Relaxed structures from a DFT study of one Pd atom on free-standing monolayer 1T-SnS2 with one S vacancy in the upper face

They can include metastable forms and reference structures, such as a clean host or a free molecule. Learned potentials proposed many of the starting structures, and made any amorphous part.

A slab (PdS31Sn16), relaxed in r2SCAN+rVV10:
48
Lattice="14.6204 0 0 -7.3102 12.6617 0 0 0 17" pbc="T T F"
Pd 12.819 1.04 6.932
S 10.776 2.219 6.924
S 3.766 2.187 6.979
S 0.134 2.269 6.951
S 7.299 8.305 6.978
S 5.412 11.412 6.951
S -5.57 11.656 7.013
S 7.288 2.116 7.058
S -1.822 5.282 7.067
S 1.85 5.313 7.099
S 5.482 5.276 7.079
S 9.122 5.29 7.059
S 3.635 8.404 7.099
S -3.685 8.454 7.055
S -0.017 8.45 7.083
S -1.855 11.625 7.056
S 1.824 11.598 7.068
Sn 1.936 1.192 8.3
Sn 7.246 10.388 8.298
Sn 5.513 1.074 8.519
Sn 9.186 1.08 8.482
Sn -0.003 4.238 8.547
Sn 7.321 4.214 8.533
Sn 10.968 4.165 8.483
Sn 9.136 7.349 8.519
Sn -1.846 7.393 8.528
Sn 3.638 10.546 8.547
Sn -3.692 10.572 8.488
Sn -0.016 10.563 8.528
Sn 3.67 4.258 8.55
Sn 1.816 7.393 8.56
Sn 5.458 7.354 8.551
Sn 13.24 0.796 9.465
S 3.549 0.046 9.913
S 9.044 9.564 9.912
S 7.319 0.012 9.974
S 1.848 3.142 9.983
S 5.478 3.165 10.002
S 9.131 3.168 9.993
S -0.016 6.343 10.009
S 3.653 6.332 10.046
S 7.308 6.334 10.003
S 10.959 6.316 9.974
S -1.879 9.525 9.98
S 1.809 9.503 10.01
S 5.514 9.492 9.982
S -1.828 3.231 10.076
S 3.597 12.629 10.076

A slab (PdS31Sn16), relaxed in r2SCAN+rVV10:
48
Lattice="14.6204 0 0 -7.3102 12.6617 0 0 0 17" pbc="T T F"
Pd 14.395 0.137 6.323
S 3.786 2.183 7.436
S 7.318 8.301 7.437
S 0.092 2.163 7.521
S 1.845 5.279 7.543
S 5.514 5.263 7.542
S -3.689 8.433 7.457
S 3.666 8.433 7.543
S -0.023 8.46 7.484
S 5.488 11.51 7.521
S -1.832 11.648 7.457
S -5.725 11.753 7.497
S 7.421 2.109 7.579
S 9.199 5.19 7.579
S -1.863 5.267 7.555
S 1.822 11.65 7.555
S 11.196 1.983 7.843
Sn 1.982 1.243 8.831
Sn 7.229 10.334 8.831
Sn -1.842 7.403 8.946
Sn -3.692 10.579 8.871
Sn -0.016 10.564 8.946
Sn 5.537 1.066 8.964
Sn -0.022 4.25 9.041
Sn 7.347 4.205 9.041
Sn 3.68 4.27 9.002
Sn 5.458 7.349 9.003
Sn 9.16 7.343 8.965
Sn 1.818 7.397 8.964
Sn 3.624 10.564 9.04
Sn 9.197 1.038 9.121
Sn 11.015 4.187 9.121
Sn 12.952 0.969 9.529
S 3.565 0.031 10.367
S -0.003 6.382 10.438
S -1.891 9.539 10.373
S 1.787 9.482 10.438
S 9.071 9.568 10.367
S 1.87 3.157 10.476
S 5.477 3.162 10.457
S 3.657 6.335 10.484
S 7.316 6.347 10.457
S -3.663 6.405 10.47
S 5.516 9.474 10.476
S -0.063 12.64 10.47
S 9.134 3.174 10.56
S -1.799 3.377 10.677
S 3.491 12.54 10.677

A slab (PdS31Sn16), relaxed in r2SCAN+rVV10:
48
Lattice="14.6204 0 0 -7.3102 12.6617 0 0 0 17" pbc="T T F"
S -0.003 2.153 6.968
S -5.449 11.588 6.964
S 5.445 11.589 6.965
S 3.644 2.107 7.072
S 7.308 2.113 7.085
S 10.971 2.106 7.074
S -1.835 5.278 7.072
S 1.831 5.279 7.071
S 5.481 5.276 7.086
S 9.135 5.276 7.085
S -3.659 8.437 7.07
S -0.003 8.443 7.069
S 3.654 8.437 7.071
S 7.308 8.448 7.068
S -1.825 11.612 7.071
S 1.821 11.611 7.07
Sn 1.787 1.035 8.45
Sn 7.308 10.592 8.441
Sn 12.828 1.036 8.452
Sn 5.474 1.052 8.543
Sn 9.14 1.052 8.543
Sn -0.002 4.212 8.516
Sn 3.647 4.22 8.544
Sn 7.309 4.22 8.547
Sn 10.97 4.22 8.544
Sn -1.827 7.389 8.535
Sn 1.823 7.389 8.535
Sn 5.479 7.392 8.543
Sn 9.137 7.392 8.542
Sn -0.002 10.549 8.535
Sn -3.666 10.557 8.514
Sn 3.662 10.559 8.514
S 7.308 0.001 10.005
S -1.811 3.142 9.986
S 1.806 3.142 9.985
S 5.474 3.163 10.005
S 9.142 3.164 10.005
S -3.657 6.333 10.005
S -0.002 6.324 9.99
S 3.652 6.333 10.006
S 7.308 6.34 10.004
S -5.499 9.528 9.981
S -1.838 9.502 9.99
S 1.833 9.502 9.989
S 5.494 9.528 9.981
S -3.69 12.658 9.984
S 3.684 12.658 9.985
Pd 7.309 12.655 10.036

A slab (PdS31Sn16), relaxed in r2SCAN+rVV10:
48
Lattice="14.6204 0 0 -7.3102 12.6617 0 0 0 17" pbc="T T F"
S 0.001 2.263 6.883
S -5.358 11.534 6.881
S 5.351 11.53 6.883
S 7.31 2.134 7.134
S -1.872 5.277 7.097
S 1.866 5.277 7.096
S 5.5 5.266 7.133
S 9.117 5.264 7.134
S -3.678 8.408 7.095
S -0.003 8.443 7.059
S 3.673 8.407 7.096
S -1.81 11.643 7.095
S 1.804 11.644 7.097
S 3.656 2.114 7.18
S 10.967 2.11 7.189
S 7.308 8.438 7.18
Pd 14.617 0.002 7.893
Sn -0.003 4.179 8.477
Sn -1.823 7.393 8.532
Sn 1.817 7.392 8.532
Sn -0.003 10.544 8.532
Sn -3.697 10.576 8.475
Sn 3.69 10.575 8.476
Sn 5.519 1.053 8.603
Sn 9.097 1.053 8.606
Sn 7.308 4.222 8.63
Sn 3.669 4.258 8.604
Sn 10.947 4.257 8.606
Sn 5.457 7.355 8.604
Sn 9.158 7.355 8.603
Sn 2.017 1.17 8.771
Sn 12.601 1.166 8.789
Sn 7.306 10.33 8.771
S -0.003 6.307 9.973
S -1.853 9.511 9.972
S 1.847 9.51 9.973
S -1.829 3.247 10.119
S 1.825 3.243 10.114
S 5.477 3.165 10.078
S 9.138 3.165 10.08
S -3.644 6.341 10.062
S 3.639 6.34 10.061
S 7.308 6.335 10.077
S -5.42 9.461 10.112
S 5.414 9.459 10.114
S -3.593 12.625 10.112
S -0.003 12.647 10.062
S 3.584 12.622 10.119
